Relaxed structures from a DFT study of an adlayer of CH3 on Rh(211)

They can include metastable forms and reference structures, such as a clean host or a free molecule. Learned potentials proposed many of the starting structures, and made any amorphous part.

A slab (C15H45Rh72), relaxed in rev-vdW-DF2 with the first 36 atoms held:
132
Lattice="10.4379 0 0 -2.0876 10.227 0 0 0 25" pbc="T T F"
Rh 9.394 0.852 6
Rh 7.307 2.557 6
Rh 5.219 4.261 6
Rh 3.131 5.966 6
Rh 1.044 7.67 6
Rh -1.044 9.375 6
Rh 3.479 0 6.778
Rh 1.392 1.704 6.778
Rh -0.696 3.409 6.778
Rh 7.654 5.114 6.778
Rh 5.567 6.818 6.778
Rh 3.479 8.523 6.778
Rh 5.915 0.852 7.556
Rh 3.827 2.557 7.556
Rh 1.74 4.261 7.556
Rh -0.348 5.966 7.556
Rh 8.002 7.67 7.556
Rh 5.915 9.375 7.556
Rh 0 0 8.334
Rh 8.35 1.704 8.334
Rh 6.263 3.409 8.334
Rh 4.175 5.114 8.334
Rh 2.088 6.818 8.334
Rh 0 8.523 8.334
Rh 2.436 0.852 9.112
Rh 0.348 2.557 9.112
Rh 8.698 4.261 9.112
Rh 6.611 5.966 9.112
Rh 4.523 7.67 9.112
Rh 2.436 9.375 9.112
Rh 6.959 0 9.89
Rh 4.871 1.704 9.89
Rh 2.783 3.409 9.89
Rh 0.696 5.114 9.89
Rh -1.392 6.818 9.89
Rh 6.959 8.523 9.89
Rh 5.214 4.25 10.639
Rh 3.112 5.941 10.643
Rh 1.03 7.644 10.644
Rh -1.062 9.355 10.639
Rh 9.377 0.833 10.658
Rh 7.298 2.537 10.665
Rh 1.41 1.696 11.383
Rh 9.741 3.403 11.428
Rh 7.649 5.112 11.418
Rh 5.55 6.811 11.423
Rh 3.472 8.533 11.376
Rh 1.385 10.222 11.411
Rh 5.861 0.88 12.242
Rh 1.742 4.261 12.227
Rh -0.356 5.94 12.194
Rh 7.98 7.659 12.198
Rh 5.916 9.365 12.216
Rh 3.846 2.55 12.295
Rh 2.089 6.792 12.929
Rh 8.344 10.203 12.938
Rh 8.338 1.746 13.043
Rh 6.283 3.421 12.955
Rh 4.209 5.096 13.027
Rh -0.038 8.456 12.967
Rh 2.377 0.838 13.702
Rh 0.374 2.59 13.676
Rh 4.587 7.669 13.715
Rh 2.43 9.298 13.669
Rh 8.719 4.397 13.776
Rh 6.688 6.076 13.767
Rh 4.828 10.191 14.472
H 8.938 2.223 14.714
Rh 2.666 3.31 14.673
C -0.487 7.718 14.84
H 8.207 9.901 14.839
Rh 4.714 1.417 14.856
H 2.105 6.483 14.89
H -0.175 6.657 14.856
C 2.701 7.452 14.933
C 0.748 0.382 15.004
C 4.423 4.761 15.029
H -1.589 7.83 14.953
C 8.193 1.391 15.208
H 5.149 3.965 15.22
H 3.656 7.155 15.445
H 0.34 1.266 15.515
Rh 0.207 4.442 15.514
H 4.803 5.681 15.511
H 1.096 9.584 15.648
H 3.471 4.621 15.673
H 2.173 8.073 15.666
H 0.015 8.235 15.669
H -0.736 10.048 15.723
H 8.924 0.844 15.809
H 7.609 2.071 15.825
Rh 8.291 5.948 15.835
H 7.07 3.718 15.966
Rh 6.44 7.788 15.959
C 3.772 0.098 16.198
C 4.699 9.555 16.395
H 3.951 8.798 16.627
C 2.369 2.808 16.705
C 7.091 4.561 16.664
H 5.736 9.216 16.729
H 3.099 0.659 16.848
H 1.769 1.903 16.793
C 5.348 2.045 16.779
H 6.076 4.938 16.778
H 2.263 5.598 16.816
H 0.853 6.692 16.84
H 2.428 9.812 16.812
H 6.426 1.936 16.894
H -0.103 2.242 16.913
H 5.1 3.105 16.875
H 8.875 3.248 17.041
C -0.476 3.263 17.044
C 1.175 5.652 16.951
H 6.709 0.146 17.128
H 3.36 2.645 17.113
H -1.726 8.687 17.054
H 7.449 9.937 17.225
H 1.902 3.604 17.275
C 7.664 8.861 17.305
H 4.589 6.564 17.355
H 4.874 1.496 17.601
H 7.447 4.239 17.652
C 5.524 7.056 17.671
C 8.841 6.232 17.844
H -0.855 7.037 17.884
H -0.109 3.637 18.01
H 0.931 5.311 17.966
H 9.262 5.305 18.238
H 6.161 6.341 18.194
H 5.277 7.884 18.348
H 7.475 8.543 18.338
H 7.965 6.503 18.439

A slab (C15H45Rh72), relaxed in rev-vdW-DF2 with the first 36 atoms held:
132
Lattice="10.4379 0 0 -2.0876 10.227 0 0 0 25" pbc="T T F"
Rh 9.394 0.852 6
Rh 7.307 2.557 6
Rh 5.219 4.261 6
Rh 3.131 5.966 6
Rh 1.044 7.67 6
Rh -1.044 9.375 6
Rh 3.479 0 6.778
Rh 1.392 1.704 6.778
Rh -0.696 3.409 6.778
Rh 7.654 5.114 6.778
Rh 5.567 6.818 6.778
Rh 3.479 8.523 6.778
Rh 5.915 0.852 7.556
Rh 3.827 2.557 7.556
Rh 1.74 4.261 7.556
Rh -0.348 5.966 7.556
Rh 8.002 7.67 7.556
Rh 5.915 9.375 7.556
Rh 0 0 8.334
Rh 8.35 1.704 8.334
Rh 6.263 3.409 8.334
Rh 4.175 5.114 8.334
Rh 2.088 6.818 8.334
Rh 0 8.523 8.334
Rh 2.436 0.852 9.112
Rh 0.348 2.557 9.112
Rh 8.698 4.261 9.112
Rh 6.611 5.966 9.112
Rh 4.523 7.67 9.112
Rh 2.436 9.375 9.112
Rh 6.959 0 9.89
Rh 4.871 1.704 9.89
Rh 2.783 3.409 9.89
Rh 0.696 5.114 9.89
Rh -1.392 6.818 9.89
Rh 6.959 8.523 9.89
Rh 9.379 0.838 10.643
Rh 7.298 2.536 10.642
Rh 5.199 4.251 10.643
Rh 3.117 5.946 10.648
Rh 1.026 7.653 10.649
Rh -1.052 9.353 10.646
Rh 1.378 1.692 11.398
Rh 9.737 3.404 11.414
Rh 7.646 5.1 11.394
Rh 5.558 6.815 11.416
Rh 3.469 8.511 11.402
Rh 1.39 10.22 11.416
Rh 5.897 0.849 12.212
Rh 3.823 2.541 12.215
Rh 1.72 4.25 12.225
Rh -0.355 5.944 12.222
Rh 7.985 7.665 12.215
Rh 5.915 9.361 12.218
Rh 6.254 3.4 12.923
Rh 2.073 6.8 12.939
Rh 8.33 10.222 12.933
Rh 8.317 1.668 13.04
Rh 4.146 5.079 13.048
Rh -0.031 8.489 13.048
Rh 2.387 0.87 13.69
Rh 0.346 2.526 13.706
Rh 8.663 4.253 13.706
Rh 6.635 5.923 13.693
Rh 4.512 7.682 13.688
Rh 2.445 9.359 13.685
H 7.288 0 14.758
C 7.546 1.07 14.847
H 2.668 3.85 14.815
H -0.925 6.763 14.79
C -0.825 7.862 14.838
C 3.719 4.191 14.853
H 8.624 8.319 14.946
H 4.383 3.328 14.969
H 6.642 1.643 15.078
H 1.614 6.205 15.164
H 3.814 1.784 15.627
H 6.047 8.648 15.6
H 5.199 0.687 15.705
H 8.256 1.079 15.725
Rh 9.21 2.745 15.8
H 3.75 4.786 15.816
H -0.331 5.21 15.826
Rh 5.034 6.178 15.76
H 7.316 7.44 15.809
H -0.264 8.013 15.812
Rh 3.158 8.129 15.828
Rh 0.842 9.547 15.753
Rh 1.058 1.284 15.885
H 1.032 4.079 15.911
Rh 7.327 4.715 15.899
C 4.204 0.884 16.119
C 6.317 7.732 16.146
C 1.906 6.588 16.166
C 0.024 4.284 16.293
H 2.409 5.797 16.728
H 1.016 6.923 16.703
H 7.27 10.209 16.702
H 5.188 3.443 16.774
H -1.753 9.14 16.783
H 6.624 2.393 16.936
H 4.618 9.83 16.961
C 8.327 10.151 16.975
H 2.68 2.849 17.12
C 6.242 3.409 17.06
H 8.718 6.496 17.126
H 4.299 1.083 17.195
H 6.362 7.953 17.221
H 0.074 4.425 17.382
C 3.944 9.099 17.436
C 1.886 2.195 17.511
C 8.075 5.695 17.522
C 4.671 6.015 17.832
C 0.786 9.196 17.833
C 8.954 2.386 17.863
H 0.103 0.176 18.038
H 8.315 1.496 17.953
H 1.134 2.795 18.028
H 3.157 9.607 17.995
H 6.359 3.722 18.108
H 4.632 4.944 18.067
H 8.667 5.015 18.142
H 7.255 6.12 18.108
H 3.711 6.471 18.096
H 1.381 8.313 18.092
H 4.507 8.409 18.068
H -0.262 9.012 18.102
H 2.304 1.443 18.188
H 8.457 3.233 18.337
H 9.905 2.199 18.366
H 5.458 6.494 18.428
H 1.167 10.049 18.409

A slab (C15H45Rh72), relaxed in rev-vdW-DF2 with the first 36 atoms held:
132
Lattice="10.4379 0 0 -2.0876 10.227 0 0 0 25" pbc="T T F"
Rh 9.394 0.852 6
Rh 7.307 2.557 6
Rh 5.219 4.261 6
Rh 3.131 5.966 6
Rh 1.044 7.67 6
Rh -1.044 9.375 6
Rh 3.479 0 6.778
Rh 1.392 1.704 6.778
Rh -0.696 3.409 6.778
Rh 7.654 5.114 6.778
Rh 5.567 6.818 6.778
Rh 3.479 8.523 6.778
Rh 5.915 0.852 7.556
Rh 3.827 2.557 7.556
Rh 1.74 4.261 7.556
Rh -0.348 5.966 7.556
Rh 8.002 7.67 7.556
Rh 5.915 9.375 7.556
Rh 0 0 8.334
Rh 8.35 1.704 8.334
Rh 6.263 3.409 8.334
Rh 4.175 5.114 8.334
Rh 2.088 6.818 8.334
Rh 0 8.523 8.334
Rh 2.436 0.852 9.112
Rh 0.348 2.557 9.112
Rh 8.698 4.261 9.112
Rh 6.611 5.966 9.112
Rh 4.523 7.67 9.112
Rh 2.436 9.375 9.112
Rh 6.959 0 9.89
Rh 4.871 1.704 9.89
Rh 2.783 3.409 9.89
Rh 0.696 5.114 9.89
Rh -1.392 6.818 9.89
Rh 6.959 8.523 9.89
Rh 9.373 0.829 10.646
Rh 7.291 2.539 10.643
Rh 5.205 4.242 10.643
Rh 3.113 5.941 10.647
Rh 1.032 7.646 10.636
Rh -1.065 9.358 10.636
Rh 1.405 1.712 11.37
Rh 9.733 3.401 11.441
Rh 7.654 5.112 11.399
Rh 5.561 6.807 11.442
Rh 3.484 8.537 11.37
Rh 1.39 10.225 11.414
Rh -0.354 5.949 12.2
Rh 7.987 7.661 12.2
Rh 5.904 9.364 12.25
Rh 5.892 0.869 12.27
Rh 3.848 2.537 12.27
Rh 1.732 4.248 12.25
Rh 6.279 3.429 12.926
Rh 2.068 6.792 12.923
Rh -0.031 8.484 12.942
Rh 8.329 10.202 12.922
Rh 8.339 1.729 13.013
Rh 4.201 5.107 13.014
Rh 2.425 0.832 13.693
Rh 0.346 2.559 13.716
Rh 8.761 4.331 13.734
Rh 6.667 6.041 13.734
Rh 4.526 7.669 13.717
Rh 2.419 9.36 13.693
Rh 2.634 3.191 14.739
Rh 4.689 10.037 14.739
C 0.579 0.643 14.901
H 1.932 6.593 14.869
C 2.604 7.516 14.903
C -0.443 7.978 14.885
H 8.16 10.026 14.866
C 8.126 1.532 15.026
C 4.052 4.859 15.027
H -0.104 6.925 14.991
H -1.542 8.102 14.993
Rh 4.548 1.307 15.19
H 7.059 1.785 15.254
H 4.52 3.869 15.258
H 8.454 0.493 15.359
H 2.967 4.966 15.361
H 1.407 0.219 15.497
H 0.117 1.434 15.525
H 3.471 7.224 15.529
H 2.021 8.243 15.498
Rh 0.198 4.487 15.589
Rh 8.491 6.137 15.576
Rh 6.448 7.908 15.592
H 8.712 2.163 15.701
H 7.595 3.666 15.746
H 4.546 5.566 15.701
H 0.052 8.581 15.655
H 6.243 4.78 15.76
C 7.258 4.63 16.137
H 2.557 0.254 16.633
C 3.646 0.198 16.701
H 1.867 9.378 16.655
C 2.348 2.826 16.79
C 4.397 9.685 16.791
H 6.498 2.291 16.861
C 5.405 2.355 16.861
H 5.124 3.413 16.861
H 2.201 5.672 16.948
H 0.834 6.814 16.862
H -1.832 8.99 16.863
H 7.218 10.106 16.947
H 1.673 1.987 16.96
H -0.265 2.339 17.05
C 1.109 5.766 17.019
H 3.725 8.844 16.964
C 7.525 9.054 17.02
H 4.439 7.018 17.054
H 6.058 0.359 17.219
H 3.32 2.608 17.221
C -0.484 3.405 17.2
H 7.213 4.562 17.235
C 5.527 7.028 17.207
H 8.878 3.543 17.322
H 1.961 3.721 17.274
H 5.885 6.005 17.339
H 5.355 9.505 17.276
C 8.709 6.398 17.648
H 3.923 0.571 17.694
H 5.055 1.926 17.809
H -1.036 7.241 17.77
H 0.804 5.482 18.035
H 7.306 8.701 18.036
H 0.026 3.716 18.122
H 9.122 5.496 18.102
H 7.745 6.628 18.105
H 5.721 7.599 18.125

A slab (C16H48Rh72), relaxed in rev-vdW-DF2 with the first 36 atoms held:
136
Lattice="10.4379 0 0 -2.0876 10.227 0 0 0 25" pbc="T T F"
Rh 9.394 0.852 6
Rh 7.307 2.557 6
Rh 5.219 4.261 6
Rh 3.131 5.966 6
Rh 1.044 7.67 6
Rh -1.044 9.375 6
Rh 3.479 0 6.778
Rh 1.392 1.704 6.778
Rh -0.696 3.409 6.778
Rh 7.654 5.114 6.778
Rh 5.567 6.818 6.778
Rh 3.479 8.523 6.778
Rh 5.915 0.852 7.556
Rh 3.827 2.557 7.556
Rh 1.74 4.261 7.556
Rh -0.348 5.966 7.556
Rh 8.002 7.67 7.556
Rh 5.915 9.375 7.556
Rh 0 0 8.334
Rh 8.35 1.704 8.334
Rh 6.263 3.409 8.334
Rh 4.175 5.114 8.334
Rh 2.088 6.818 8.334
Rh 0 8.523 8.334
Rh 2.436 0.852 9.112
Rh 0.348 2.557 9.112
Rh 8.698 4.261 9.112
Rh 6.611 5.966 9.112
Rh 4.523 7.67 9.112
Rh 2.436 9.375 9.112
Rh 6.959 0 9.89
Rh 4.871 1.704 9.89
Rh 2.783 3.409 9.89
Rh 0.696 5.114 9.89
Rh -1.392 6.818 9.89
Rh 6.959 8.523 9.89
Rh 9.385 0.836 10.64
Rh 7.288 2.545 10.647
Rh 5.218 4.242 10.646
Rh 3.132 5.955 10.605
Rh 1.03 7.658 10.636
Rh -1.051 9.362 10.653
Rh 1.39 1.692 11.413
Rh 9.712 3.403 11.445
Rh 5.585 6.784 11.447
Rh 3.47 8.509 11.415
Rh 1.373 10.211 11.437
Rh 7.638 5.086 11.465
Rh 1.713 4.267 12.14
Rh 5.902 0.828 12.174
Rh 3.811 2.565 12.174
Rh 7.993 7.659 12.25
Rh 5.922 9.359 12.168
Rh -0.343 5.941 12.259
Rh 8.344 1.718 12.941
Rh 4.177 5.134 12.933
Rh 2.094 6.811 12.929
Rh 6.223 3.357 13.028
Rh 0.04 8.499 13.051
Rh -2.055 10.222 13.082
Rh 4.507 7.678 13.688
Rh 2.512 9.405 13.749
Rh 2.647 0.905 13.816
Rh 0.381 2.592 13.772
Rh 8.708 4.236 13.848
Rh 6.582 5.965 13.844
H 3.195 4.003 14.019
H 8.418 8.598 14.042
H 7.336 0.628 14.111
H 5.49 1.555 14.526
Rh 0.83 5.12 14.584
Rh 8.957 6.737 14.636
C 0.888 0.94 14.654
Rh 6.75 8.643 14.669
C 5.595 2.648 14.894
C 2.826 4.7 14.87
C 8.033 0.29 14.959
H 4.665 3.167 15.135
H 3.368 5.624 15.089
C 0.282 8.352 15.072
H 8.876 0.957 15.167
H 0.865 3.483 15.18
H 1.333 8.531 15.383
H 0.178 7.284 15.456
H 6.402 2.847 15.591
H -0.353 9.049 15.617
H 0.619 0.515 15.685
H 2.988 3.992 15.696
H 2.546 7.122 15.745
H 8.267 2.454 15.789
C 8.569 3.5 15.804
H 4.935 5.115 15.787
C 5.872 5.672 15.789
Rh 4.252 9.148 15.848
H 7.388 0.484 15.889
Rh 4.53 0.913 15.951
H 9.524 3.58 16.324
H 7.817 4.079 16.34
H 6.618 5.098 16.335
H 5.72 6.642 16.279
Rh 1.914 1.655 16.535
C 3.114 7.603 16.547
C 7.457 9.118 16.583
H 8.549 9.057 16.576
C 1.024 5.355 16.685
C 8.7 6.491 16.708
H 7.148 10.113 16.911
H 2.058 5.242 17.008
H 9.051 5.503 16.998
H 0.684 6.354 16.966
H 7.651 6.609 16.968
H 3.768 6.86 17.024
H 1.833 9.897 17.002
H 0.4 4.602 17.183
H -1.145 7.26 17.221
H 2.401 7.958 17.309
H 7.06 8.375 17.278
H 6.676 1.587 17.445
H 3.557 3.555 17.443
H 0.221 9.512 17.447
C 2.945 0.186 17.452
C 5.592 1.692 17.575
H 9.975 1.924 17.591
H 5.343 2.759 17.616
C 2.761 2.958 17.909
C 4.715 9.11 17.902
C 0.47 1.543 18.034
H 5.179 8.143 18.14
H 5.407 9.93 18.123
H 0.344 0.495 18.335
H 1.974 3.627 18.272
H 3.23 0.425 18.485
H 5.283 1.187 18.498
H 3.798 9.223 18.493
H 3.184 2.418 18.765
H 0.727 2.143 18.915
